Relaxed structures from a DFT study of S on Si's site at the extrinsic stacking fault on (111) in Si (Fd-3m)

They can include metastable forms, forms that only their symmetry keeps from distorting, and reference structures, such as a clean host or a free molecule. Many lattices were held, and may come from another functional. Learned potentials proposed many of the starting structures, and made any amorphous part.

A periodic cell with the fault and a point defect at one site (1 S and 239 Si atoms), relaxed in r2SCAN:
240
Lattice="11.54 -6.6626 0 0 13.3252 0 0 0 31.4439" pbc="T T T"
Si 5.771 -3.333 2.339
Si 9.618 -3.333 2.339
Si 0.001 -0.002 2.339
Si 3.848 -0.001 2.339
Si 7.694 -0.002 2.339
Si 1.925 3.33 2.339
Si 5.771 3.33 2.339
Si 9.618 3.329 2.339
Si 0.001 6.661 2.339
Si 3.848 6.661 2.339
Si 7.694 6.661 2.339
Si 1.925 9.992 2.339
Si 7.694 -4.443 3.124
Si 1.925 -1.112 3.124
Si 5.771 -1.112 3.125
Si 9.618 -1.112 3.125
Si 0.001 2.22 3.124
Si 3.848 2.22 3.124
Si 7.695 2.22 3.125
Si 1.925 5.551 3.125
Si 5.772 5.551 3.124
Si 9.618 5.551 3.124
Si 0.001 8.882 3.124
Si 3.848 8.882 3.125
Si 7.694 -4.443 5.479
Si 1.924 -1.112 5.48
Si 5.771 -1.112 5.481
Si 9.618 -1.112 5.481
Si 0.001 2.219 5.48
Si 3.848 2.22 5.479
Si 7.694 2.219 5.481
Si 1.924 5.551 5.481
Si 5.771 5.55 5.481
Si 9.618 5.55 5.48
Si 0.001 8.881 5.48
Si 3.848 8.882 5.481
Si 9.618 -5.554 6.264
Si 3.847 -2.222 6.267
Si 7.695 -2.222 6.265
Si 1.925 1.109 6.264
Si 5.771 1.109 6.266
Si 9.618 1.109 6.266
Si 0.001 4.44 6.267
Si 3.848 4.44 6.265
Si 7.695 4.44 6.266
Si 1.925 7.772 6.266
Si 5.771 7.771 6.266
Si 0.001 11.103 6.264
Si 9.618 -5.554 8.619
Si 7.694 -2.222 8.621
Si 1.923 1.108 8.619
Si 5.77 1.108 8.622
Si 9.616 1.109 8.622
Si 0 4.439 8.623
Si 3.847 4.441 8.621
Si 7.695 4.44 8.623
Si 1.924 7.771 8.622
Si 5.77 7.771 8.622
Si 0 11.104 8.619
Si 3.846 11.103 8.623
Si 5.771 -3.333 9.405
Si 9.616 -3.335 9.406
Si 0.001 -0.002 9.4
Si 3.845 0 9.406
Si 7.693 -0.002 9.407
Si 1.925 3.327 9.405
Si 5.771 3.33 9.405
Si 9.62 3.331 9.406
Si 0.001 6.661 9.405
Si 3.847 6.661 9.407
Si 7.696 6.663 9.406
Si 1.921 9.993 9.407
Si 9.611 -3.335 11.761
Si 0 -0.001 11.764
Si 3.846 0.002 11.761
Si 7.692 -0.002 11.761
Si 1.927 3.327 11.76
Si 5.774 3.332 11.76
Si 9.62 3.327 11.761
Si -0.001 6.655 11.759
Si 3.846 6.66 11.761
Si 7.693 6.665 11.761
Si 1.919 9.989 11.762
Si 5.764 9.994 11.759
Si 5.765 -1.111 12.546
Si 9.616 -1.116 12.546
Si -0.001 2.226 12.547
Si 3.85 2.221 12.545
Si 7.697 2.22 12.546
Si 11.539 2.213 12.545
Si 1.923 5.546 12.546
Si 9.613 5.549 12.549
Si 5.773 5.553 12.545
Si 3.843 8.883 12.545
Si 7.688 8.883 12.545
Si 1.926 12.21 12.549
Si 11.535 -4.316 14.888
Si 5.764 -1.11 14.915
Si 9.613 -1.113 14.913
Si 3.855 2.224 14.916
Si 7.697 2.221 14.914
Si 11.538 2.206 14.917
Si 1.924 5.546 14.915
Si 9.52 5.494 14.894
Si 5.774 5.553 14.913
Si 3.844 8.881 14.913
Si 7.681 8.887 14.916
Si 2.022 12.15 14.892
Si 9.596 -3.325 15.713
Si 3.855 0.01 15.713
Si 7.692 0 15.7
Si 11.538 -0.016 15.704
Si 1.939 3.334 15.713
Si 5.78 3.336 15.703
Si 9.621 3.313 15.714
Si 3.848 6.661 15.7
Si 7.683 6.673 15.714
S 11.538 6.657 15.723
Si 1.919 9.972 15.713
Si 5.757 9.998 15.704
Si 9.614 -3.324 18.059
Si 3.856 -0.005 18.059
Si 7.692 -0.002 18.052
Si 1.925 3.338 18.059
Si 5.77 3.329 18.054
Si 9.609 3.321 18.06
Si 0 6.661 18.054
Si 3.847 6.66 18.051
Si 7.683 6.658 18.06
Si 1.931 9.984 18.059
Si 5.77 9.991 18.054
Si -0.001 13.32 18.109
Si 7.688 -2.219 18.846
Si 1.934 1.114 18.825
Si 5.775 1.111 18.846
Si 9.615 1.102 18.846
Si 0 4.442 18.846
Si 3.851 4.443 18.846
Si 7.69 4.438 18.846
Si 1.924 7.764 18.846
Si 5.764 7.773 18.846
Si 9.606 7.777 18.826
Si 0 11.088 18.827
Si 3.849 11.1 18.846
Si 7.692 -2.222 21.218
Si 1.92 1.106 21.207
Si 5.771 1.109 21.218
Si 9.616 1.106 21.219
Si 0 4.44 21.219
Si 3.848 4.441 21.218
Si 7.693 4.439 21.219
Si 1.924 7.769 21.218
Si 5.769 7.772 21.219
Si 9.62 7.769 21.207
Si 0 11.105 21.208
Si 3.847 11.102 21.219
Si 9.616 -3.335 22.002
Si 3.846 -0.001 22.002
Si 7.693 -0.002 22.008
Si 1.924 3.328 22.002
Si 5.77 3.329 22.007
Si 9.618 3.329 22.003
Si 0 6.66 22.008
Si 3.847 6.661 22.008
Si 7.695 6.662 22.002
Si 1.922 9.991 22.003
Si 5.77 9.992 22.008
Si 0 13.323 21.999
Si 9.617 -3.335 24.357
Si 3.845 -0.001 24.357
Si 7.693 -0.002 24.362
Si 1.923 3.327 24.357
Si 5.77 3.33 24.36
Si 9.618 3.33 24.357
Si 0 6.66 24.361
Si 3.847 6.661 24.361
Si 7.696 6.662 24.357
Si 1.922 9.993 24.357
Si 5.77 9.992 24.361
Si 0 13.323 24.356
Si 5.769 -1.111 25.144
Si 9.617 -1.114 25.144
Si 0 2.218 25.143
Si 3.847 2.219 25.144
Si 7.695 2.22 25.144
Si 1.924 5.549 25.144
Si 5.772 5.551 25.143
Si 9.618 5.551 25.143
Si 0 8.882 25.144
Si 3.846 8.882 25.144
Si 7.694 8.882 25.144
Si 1.923 12.213 25.143
Si 5.77 -1.112 27.5
Si 9.617 -1.113 27.5
Si 0.001 2.219 27.499
Si 3.847 2.219 27.5
Si 7.695 2.219 27.5
Si 1.924 5.55 27.5
Si 5.771 5.551 27.499
Si 9.618 5.551 27.499
Si 0.001 8.882 27.5
Si 3.847 8.882 27.5
Si 7.694 8.882 27.5
Si 1.923 12.213 27.499
Si 9.618 -5.554 28.285
Si 3.847 -2.222 28.285
Si 7.694 -2.223 28.285
Si 1.924 1.109 28.285
Si 5.771 1.109 28.285
Si 9.618 1.108 28.285
Si 0.001 4.439 28.285
Si 3.848 4.44 28.285
Si 7.695 4.44 28.285
Si 1.924 7.771 28.285
Si 5.771 7.772 28.285
Si 0.001 11.103 28.285
Si 9.618 -5.554 30.641
Si 3.847 -2.222 30.641
Si 7.694 -2.222 30.641
Si 1.924 1.109 30.641
Si 5.771 1.109 30.641
Si 9.618 1.109 30.641
Si 0.001 4.44 30.641
Si 3.848 4.44 30.641
Si 7.695 4.44 30.641
Si 1.924 7.771 30.641
Si 5.771 7.772 30.641
Si 0.001 11.103 30.641
Si 5.771 -3.333 31.426
Si 9.618 -3.333 31.427
Si 0.001 -0.001 31.427
Si 3.848 -0.001 31.426
Si 7.695 -0.001 31.427
Si 1.925 3.33 31.427
Si 5.772 3.33 31.427
Si 9.618 3.33 31.427
Si 0.001 6.661 31.427
Si 3.848 6.661 31.427
Si 7.694 6.661 31.426
Si 1.925 9.992 31.427

A periodic cell with the fault and a point defect at one site (1 S and 239 Si atoms), relaxed in r2SCAN:
240
Lattice="11.54 -6.6626 0 0 13.3252 0 0 0 31.4439" pbc="T T T"
Si 9.616 -3.333 2.343
Si 3.845 -0.001 2.343
Si 7.692 -0.002 2.344
Si 1.922 3.329 2.343
Si 5.768 3.329 2.343
Si 9.614 3.329 2.343
Si -0.001 6.661 2.343
Si 3.845 6.661 2.344
Si 7.691 6.661 2.343
Si 11.538 6.661 2.344
Si 1.922 9.993 2.343
Si 5.768 9.993 2.343
Si 1.922 -1.111 3.129
Si 5.768 -1.111 3.129
Si 9.616 -1.112 3.128
Si -0.001 2.219 3.129
Si 3.845 2.219 3.13
Si 7.691 2.219 3.129
Si 11.538 2.219 3.128
Si 1.922 5.55 3.129
Si 5.768 5.55 3.129
Si 9.615 5.55 3.128
Si 3.845 8.883 3.128
Si 7.692 8.882 3.128
Si 1.922 -1.11 5.486
Si 5.768 -1.111 5.485
Si 9.616 -1.113 5.485
Si -0.001 2.219 5.486
Si 3.845 2.22 5.487
Si 7.69 2.219 5.485
Si 11.538 2.22 5.483
Si 1.922 5.55 5.485
Si 5.767 5.55 5.485
Si 9.613 5.55 5.484
Si 3.844 8.885 5.485
Si 7.691 8.882 5.483
Si 3.845 -2.22 6.272
Si 7.692 -2.222 6.267
Si 1.922 1.11 6.275
Si 5.767 1.11 6.274
Si 9.614 1.109 6.267
Si 0 4.44 6.272
Si 3.844 4.44 6.274
Si 7.69 4.44 6.27
Si 11.538 4.441 6.267
Si 1.921 7.772 6.267
Si 5.767 7.772 6.267
Si 9.615 7.772 6.267
Si 7.691 -2.222 8.622
Si 11.538 -2.221 8.629
Si 1.921 1.11 8.633
Si 5.768 1.11 8.632
Si 9.614 1.11 8.622
Si 3.845 4.441 8.633
Si 7.691 4.441 8.626
Si 11.538 4.441 8.622
Si 1.921 7.773 8.622
Si 5.768 7.772 8.622
Si 9.614 7.772 8.622
Si 3.845 11.103 8.629
Si 9.613 -3.332 9.405
Si 3.845 0.005 9.42
Si 7.693 -0.003 9.408
Si 11.537 0.001 9.404
Si 1.926 3.328 9.42
Si 5.764 3.328 9.418
Si 9.616 3.331 9.404
Si 3.844 6.665 9.408
Si 7.692 6.663 9.404
Si 11.536 6.661 9.408
Si 1.921 9.992 9.405
Si 5.769 9.991 9.404
Si 9.607 -3.33 11.758
Si 3.844 -0.017 11.781
Si 7.692 -0.003 11.761
Si 11.532 0.004 11.756
Si 1.906 3.338 11.781
Si 5.783 3.339 11.778
Si 9.621 3.332 11.756
Si 3.843 6.664 11.761
Si 7.696 6.666 11.756
Si 11.535 6.66 11.761
Si 1.919 9.986 11.758
Si 5.769 9.985 11.756
Si 11.526 -4.442 12.544
Si 5.771 -1.123 12.544
Si 9.617 -1.111 12.549
Si 3.845 2.221 12.454
Si 7.702 2.221 12.543
Si 11.535 2.219 12.55
Si 9.611 5.55 12.548
Si 1.912 5.561 12.544
Si 5.774 5.561 12.543
Si 3.845 8.885 12.549
Si 7.689 8.881 12.55
Si 1.916 12.203 12.544
Si 11.529 -4.457 14.908
Si 5.788 -1.117 14.907
Si 9.63 -1.118 14.92
S 3.843 2.219 14.92
Si 7.701 2.204 14.907
Si 11.534 2.22 14.919
Si 9.601 5.543 14.92
Si 1.926 5.571 14.907
Si 5.76 5.568 14.907
Si 3.847 8.899 14.92
Si 7.69 8.879 14.919
Si 1.904 12.213 14.908
Si 5.773 -3.33 15.708
Si 9.618 -3.338 15.705
Si 3.849 -0.107 15.718
Si 7.705 -0.009 15.709
Si 9.611 3.325 15.707
Si 1.832 3.387 15.718
Si 5.854 3.38 15.715
Si 0.002 6.664 15.708
Si 3.845 6.678 15.709
Si 7.685 6.661 15.707
Si 11.526 6.655 15.709
Si 1.918 9.999 15.705
Si 5.771 -3.328 18.056
Si 9.618 -3.336 18.055
Si 3.847 0.005 18.058
Si 7.699 -0.004 18.059
Si 1.928 3.328 18.058
Si 5.761 3.326 18.057
Si 9.614 3.327 18.056
Si 0.003 6.661 18.056
Si 3.846 6.669 18.059
Si 7.688 6.662 18.056
Si 11.534 6.659 18.059
Si 1.92 9.997 18.055
Si 3.845 -2.22 18.84
Si 7.696 -2.223 18.847
Si 1.92 1.108 18.841
Si 5.773 1.107 18.842
Si 9.62 1.108 18.847
Si 0.001 4.439 18.84
Si 3.845 4.445 18.842
Si 7.689 4.439 18.838
Si 11.536 4.439 18.846
Si 1.923 7.776 18.847
Si 5.77 7.776 18.847
Si 9.613 7.77 18.847
Si 7.694 -2.223 21.221
Si 1.924 1.11 21.217
Si 5.77 1.109 21.218
Si 9.618 1.11 21.221
Si 0 4.441 21.218
Si 3.846 4.44 21.218
Si 7.692 4.44 21.217
Si 1.922 7.773 21.221
Si 5.771 7.773 21.221
Si 9.616 7.772 21.22
Si -0.001 11.103 21.22
Si 3.847 11.103 21.218
Si 5.77 -3.332 22.01
Si 9.617 -3.333 22.009
Si 0 -0.001 22.007
Si 3.847 -0.002 22.007
Si 7.694 -0.002 22.007
Si 1.923 3.331 22.007
Si 5.77 3.33 22.007
Si 9.616 3.331 22.009
Si 0 6.662 22.01
Si 3.847 6.662 22.007
Si 7.694 6.661 22.009
Si 1.923 9.993 22.009
Si 5.77 -3.333 24.363
Si 9.616 -3.333 24.363
Si 0.001 -0.001 24.362
Si 3.847 -0.001 24.362
Si 7.693 -0.001 24.362
Si 1.923 3.33 24.362
Si 5.769 3.33 24.362
Si 9.616 3.33 24.362
Si 0 6.661 24.363
Si 3.846 6.661 24.362
Si 7.693 6.661 24.362
Si 1.923 9.993 24.363
Si 1.923 -1.112 25.147
Si 5.77 -1.112 25.147
Si 9.616 -1.112 25.147
Si 0 2.22 25.147
Si 3.846 2.219 25.147
Si 7.693 2.219 25.147
Si 1.923 5.551 25.147
Si 5.77 5.551 25.147
Si 9.617 5.551 25.147
Si 0 8.882 25.148
Si 3.846 8.882 25.147
Si 7.693 8.882 25.148
Si 5.769 -1.112 27.504
Si 9.615 -1.112 27.503
Si -0.001 2.219 27.503
Si 3.846 2.219 27.503
Si 7.692 2.219 27.503
Si 1.923 5.55 27.504
Si 5.769 5.55 27.503
Si 9.616 5.551 27.503
Si -0.001 8.882 27.504
Si 3.846 8.881 27.503
Si 7.693 8.881 27.504
Si 1.922 12.213 27.503
Si 7.693 -2.223 28.289
Si 1.923 1.109 28.289
Si 5.769 1.109 28.289
Si 9.616 1.109 28.289
Si -0.001 4.44 28.289
Si 3.846 4.44 28.289
Si 7.693 4.44 28.288
Si 1.923 7.771 28.289
Si 5.769 7.771 28.289
Si 9.616 7.771 28.289
Si -0.001 11.103 28.289
Si 3.846 11.102 28.289
Si 7.692 -2.223 30.645
Si 1.922 1.109 30.645
Si 5.769 1.109 30.645
Si 9.616 1.108 30.645
Si -0.001 4.44 30.645
Si 3.846 4.44 30.645
Si 7.692 4.44 30.645
Si 11.539 4.44 30.645
Si 1.922 7.771 30.645
Si 5.769 7.771 30.645
Si 9.616 7.771 30.645
Si 3.845 11.103 30.645
Si 9.616 -3.333 31.431
Si 3.846 -0.001 31.431
Si 7.692 -0.002 31.432
Si 1.922 3.329 31.431
Si 5.769 3.33 31.431
Si 9.615 3.329 31.431
Si -0.001 6.661 31.431
Si 3.846 6.661 31.432
Si 7.692 6.661 31.431
Si 1.922 9.993 31.431
Si 5.769 9.993 31.431
Si -0.001 13.324 31.432

A periodic cell with the fault and a point defect at one site (1 S and 239 Si atoms), relaxed in r2SCAN:
240
Lattice="11.54 -6.6626 0 0 13.3252 0 0 0 31.4439" pbc="T T T"
Si 9.615 -3.333 2.339
Si 3.845 -0.001 2.34
Si 7.691 -0.001 2.339
Si 11.538 -0.001 2.34
Si 1.921 3.33 2.34
Si 5.768 3.33 2.34
Si 9.614 3.33 2.34
Si 3.844 6.661 2.339
Si 7.691 6.661 2.34
Si 11.537 6.661 2.34
Si 1.921 9.993 2.339
Si 5.768 9.993 2.34
Si 11.538 -4.443 3.125
Si 5.768 -1.111 3.125
Si 9.614 -1.112 3.124
Si 3.845 2.22 3.125
Si 7.691 2.219 3.126
Si 11.538 2.22 3.124
Si 1.922 5.551 3.125
Si 5.767 5.551 3.125
Si 9.614 5.551 3.126
Si 3.844 8.882 3.124
Si 7.691 8.882 3.124
Si 1.921 12.214 3.125
Si 11.537 -4.444 5.481
Si 5.769 -1.112 5.481
Si 9.615 -1.112 5.48
Si 3.844 2.219 5.483
Si 7.691 2.219 5.481
Si 11.538 2.22 5.479
Si 9.612 5.55 5.482
Si 1.922 5.552 5.481
Si 5.767 5.551 5.481
Si 3.844 8.883 5.479
Si 7.692 8.882 5.48
Si 1.92 12.213 5.481
Si 3.845 -2.22 6.266
Si 7.693 -2.222 6.265
Si 1.921 1.109 6.268
Si 5.767 1.109 6.267
Si 9.616 1.108 6.264
Si 0 4.439 6.266
Si 3.845 4.44 6.267
Si 7.688 4.438 6.269
Si 11.537 4.44 6.265
Si 1.922 7.773 6.264
Si 5.768 7.773 6.264
Si 9.614 7.771 6.265
Si 7.694 -2.224 8.62
Si 1.919 1.108 8.624
Si 5.77 1.106 8.623
Si 9.618 1.107 8.62
Si -0.001 4.438 8.627
Si 3.843 4.443 8.623
Si 7.686 4.437 8.631
Si 11.534 4.439 8.621
Si 1.921 7.775 8.62
Si 5.768 7.775 8.619
Si 9.611 7.769 8.621
Si 3.843 11.105 8.627
Si 5.769 -3.329 9.406
Si 9.617 -3.337 9.408
Si 3.845 0.003 9.404
Si 7.697 -0.004 9.405
Si 1.926 3.327 9.404
Si 5.758 3.324 9.408
Si 9.611 3.326 9.407
Si 0.002 6.66 9.406
Si 3.845 6.667 9.405
Si 7.687 6.66 9.407
Si 11.533 6.658 9.406
Si 1.919 9.996 9.408
Si 3.85 -0.115 11.744
Si 1.826 3.391 11.743
Si 5.773 -3.332 11.757
Si 9.618 -3.339 11.759
Si 7.706 -0.011 11.757
Si 9.61 3.324 11.758
Si 5.855 3.38 11.75
Si 0.001 6.664 11.757
Si 3.845 6.678 11.757
Si 7.684 6.659 11.758
Si 11.525 6.653 11.757
Si 1.918 9.998 11.759
Si 9.63 -1.119 12.546
S 3.847 2.22 12.548
Si 11.535 2.22 12.547
Si 9.601 5.542 12.545
Si 3.846 8.898 12.545
Si 7.69 8.878 12.547
Si 11.528 -4.459 12.558
Si 5.79 -1.119 12.557
Si 7.701 2.202 12.559
Si 1.926 5.573 12.557
Si 5.758 5.567 12.559
Si 1.903 12.212 12.558
Si 11.527 -4.444 14.922
Si 5.774 -1.124 14.922
Si 9.618 -1.113 14.917
Si 7.704 2.218 14.924
Si 11.537 2.219 14.916
Si 9.612 5.548 14.917
Si 1.914 5.562 14.922
Si 5.774 5.561 14.924
Si 3.846 8.884 14.917
Si 7.691 8.88 14.916
Si 1.916 12.204 14.922
Si 3.849 2.221 14.997
Si 9.609 -3.331 15.708
Si 3.846 -0.017 15.681
Si 7.694 -0.004 15.706
Si 11.533 0.004 15.71
Si 1.909 3.338 15.681
Si 5.785 3.339 15.687
Si 9.622 3.331 15.71
Si 3.844 6.664 15.706
Si 7.697 6.665 15.71
Si 11.536 6.659 15.705
Si 1.921 9.985 15.708
Si 5.771 9.984 15.71
Si 3.847 0.006 18.042
Si 1.929 3.327 18.042
Si 5.766 3.328 18.047
Si 9.615 -3.332 18.059
Si 7.695 -0.003 18.057
Si 9.618 3.33 18.06
Si -0.001 6.663 18.06
Si 3.846 6.664 18.057
Si 7.694 6.663 18.06
Si 11.537 6.66 18.057
Si 1.923 9.992 18.058
Si 5.771 9.991 18.06
Si 9.616 -5.553 18.846
Si 3.847 -2.222 18.837
Si 7.693 -2.223 18.846
Si 1.923 1.11 18.834
Si 5.77 1.109 18.835
Si 9.616 1.109 18.846
Si 0 4.441 18.837
Si 3.846 4.441 18.835
Si 7.694 4.441 18.84
Si 1.923 7.772 18.845
Si 5.77 7.772 18.846
Si 0 11.103 18.846
Si 3.846 -2.22 21.212
Si 7.693 -2.223 21.218
Si 1.924 1.11 21.211
Si 5.768 1.11 21.212
Si 9.616 1.109 21.218
Si 0.001 4.44 21.213
Si 3.846 4.439 21.212
Si 7.692 4.44 21.214
Si 1.923 7.772 21.218
Si 5.769 7.772 21.218
Si 9.616 7.772 21.218
Si -0.001 11.103 21.218
Si 9.618 -3.332 22.005
Si 0.001 0 22.004
Si 3.846 0 22.002
Si 7.692 -0.001 22.004
Si 1.924 3.329 22.002
Si 5.769 3.329 22.003
Si 9.615 3.33 22.005
Si 0 6.66 22.005
Si 3.846 6.66 22.004
Si 7.693 6.66 22.005
Si 1.924 9.994 22.004
Si 5.768 9.994 22.004
Si 9.616 -3.332 24.359
Si 0 -0.001 24.359
Si 3.845 -0.001 24.358
Si 7.691 -0.001 24.358
Si 11.538 -0.002 24.359
Si 1.922 3.33 24.358
Si 5.768 3.329 24.358
Si 9.614 3.33 24.359
Si 3.845 6.66 24.358
Si 7.692 6.66 24.359
Si 1.923 9.993 24.359
Si 5.768 9.992 24.359
Si 1.923 -1.111 25.144
Si 5.768 -1.112 25.143
Si 9.615 -1.112 25.143
Si -0.001 2.22 25.144
Si 3.845 2.219 25.144
Si 7.691 2.22 25.144
Si 11.539 2.22 25.142
Si 1.922 5.55 25.143
Si 5.768 5.55 25.144
Si 9.616 5.551 25.144
Si 3.845 8.881 25.143
Si 7.692 8.882 25.143
Si 11.538 -4.443 27.5
Si 5.768 -1.112 27.5
Si 9.614 -1.112 27.5
Si 3.845 2.22 27.5
Si 7.691 2.219 27.5
Si 11.538 2.22 27.498
Si 1.921 5.551 27.499
Si 5.768 5.55 27.5
Si 9.615 5.551 27.5
Si 3.845 8.882 27.499
Si 7.692 8.882 27.498
Si 1.922 12.214 27.5
Si 7.691 -2.223 28.285
Si 11.538 -2.222 28.285
Si 1.922 1.109 28.286
Si 5.768 1.109 28.285
Si 9.615 1.109 28.284
Si 3.845 4.44 28.285
Si 7.692 4.44 28.285
Si 11.539 4.44 28.285
Si 1.921 7.772 28.284
Si 5.768 7.772 28.284
Si 9.615 7.772 28.285
Si 3.845 11.103 28.285
Si 7.691 -2.222 30.641
Si 11.538 -2.222 30.641
Si 1.921 1.11 30.642
Si 5.768 1.11 30.641
Si 9.614 1.109 30.641
Si 3.845 4.441 30.641
Si 7.691 4.441 30.641
Si 11.538 4.441 30.641
Si 1.921 7.772 30.641
Si 5.768 7.772 30.641
Si 9.615 7.772 30.641
Si 3.845 11.103 30.641
Si 9.615 -3.332 31.427
Si 3.845 -0.001 31.428
Si 7.691 -0.001 31.426
Si 11.538 -0.001 31.427
Si 1.922 3.331 31.428
Si 5.768 3.33 31.428
Si 9.615 3.33 31.427
Si 3.845 6.662 31.426
Si 7.691 6.661 31.427
Si 11.538 6.661 31.427
Si 1.922 9.993 31.427
Si 5.768 9.993 31.427
